Relaxed surfaces of NaHg2In2 (I4/mmm)

Miller indices refer to the conventional cell with roughly a = 4.5 Å, c = 12.8 Å. A slab's termination, or an adsorbate's site, needn't be the most stable one. Unless it was free, the lattice is the bulk crystal's, which may come from another functional.

A (103) slab (10 Hg, 10 In and 5 Na atoms), relaxed in r2SCAN with the first 9 atoms held:
25
Lattice="4.5102 0 0 -2.2551 9.4706 0 0 0 29.0228" pbc="T T F"
Hg 0 0.453 11.95
In 2.255 6.957 12.144
In 0 5.346 13.722
Hg 0 2.379 13.916
Na 0 9.275 14.511
Hg 2.255 6.702 15.107
In 2.255 3.735 15.3
In 0 2.124 16.879
Hg 2.255 8.627 17.072
Hg 0 6.757 7.691
In 2.256 8.659 8.252
Na 2.253 4.717 8.434
In 2.258 1.18 8.671
Hg 0.005 2.669 9.734
Hg -0.003 5.454 10.626
In 0.002 8.465 10.722
Na 2.255 3.171 11.86
Na 0 5.909 17.163
In 2.253 0.615 18.3
Hg 2.258 3.627 18.396
Hg 2.25 6.411 19.289
In -0.003 7.9 20.352
Na 0.002 4.363 20.589
In -0.001 0.422 20.771
Hg 2.255 2.324 21.332

A (110) slab (10 Hg, 10 In and 5 Na atoms), relaxed in r2SCAN with the first 10 atoms held:
25
Lattice="6.3784 0 0 -3.1892 6.6273 0 0 0 29.1714" pbc="T T F"
Na 3.189 0 12.194
Hg 0 1.376 12.194
Hg 3.189 5.251 12.194
In -1.595 3.314 13.788
In 1.595 3.314 13.788
Na 0 0 15.383
Hg 3.189 1.376 15.383
Hg 0 5.251 15.383
In -1.595 3.314 16.978
In 1.595 3.314 16.978
In -0.098 3.004 7.757
In 3.099 3.614 7.751
Na 1.879 6.622 8.893
Hg 1.802 1.369 9.432
Hg -1.381 5.254 9.442
In 4.199 2.703 10.677
In 1.006 3.917 10.683
Na 0.018 6.626 18.272
Hg 0.093 1.384 18.581
Hg 3.278 5.243 18.585
In 4.347 2.801 20.12
In 1.154 3.827 20.134
Hg 2.069 1.395 21.331
Hg -1.125 5.244 21.321
Na 5.495 0.006 21.454

A (112) slab (12 Hg, 12 In and 6 Na atoms), relaxed in r2SCAN with the first 10 atoms held:
30
Lattice="6.3784 0 0 0 7.3548 0 0 0 30.3822" pbc="T T F"
Hg 0 1.966 13.158
Na 3.189 3.206 13.754
In 1.595 6.883 13.754
In 4.784 6.883 13.754
Hg 0 4.446 14.351
Hg 3.189 0.583 16.031
Na 0 1.823 16.628
In 1.595 5.501 16.628
In 4.784 5.501 16.628
Hg 3.189 3.063 17.225
In 1.711 1.682 7.837
In 4.667 1.682 7.837
Hg 0 4.015 8.112
Na 3.189 5.78 8.284
Hg 0 6.766 8.581
Hg 3.189 3.249 10.225
In 1.57 0.84 10.863
In 4.809 0.84 10.863
Na 0 4.623 11.196
Hg 3.189 5.727 11.502
Hg 0 6.656 18.88
Na 3.189 0.406 19.186
In 1.619 4.189 19.52
In 4.759 4.189 19.52
Hg 0 1.781 20.158
Hg 3.189 5.618 21.801
Na 0 6.604 22.098
Hg 3.189 1.014 22.27
In 1.478 3.347 22.545
In 4.9 3.347 22.545

A (001) slab (8 Hg, 8 In and 4 Na atoms), relaxed in r2SCAN with the first 8 atoms held:
20
Lattice="6.3784 0 0 0 6.3784 0 0 0 26.137" pbc="T T F"
Na 0 0 10.724
Na 3.189 3.189 10.724
Hg 3.189 0 12.1
Hg 0 3.189 12.1
In 1.595 1.595 14.037
In 4.784 1.595 14.037
In 1.595 4.784 14.037
In 4.784 4.784 14.037
In 5.359 1.052 7.29
In 2.17 2.137 7.29
In 4.34 4.331 7.562
In 1.151 5.237 7.562
Hg 3.224 0.177 9.298
Hg 0.035 3.013 9.298
Hg 3.221 3.237 16.144
Hg 0.032 6.33 16.144
Na 3.158 0.202 16.769
Na 6.348 2.987 16.769
Hg 1.955 4.394 18.726
Hg 5.145 5.173 18.726
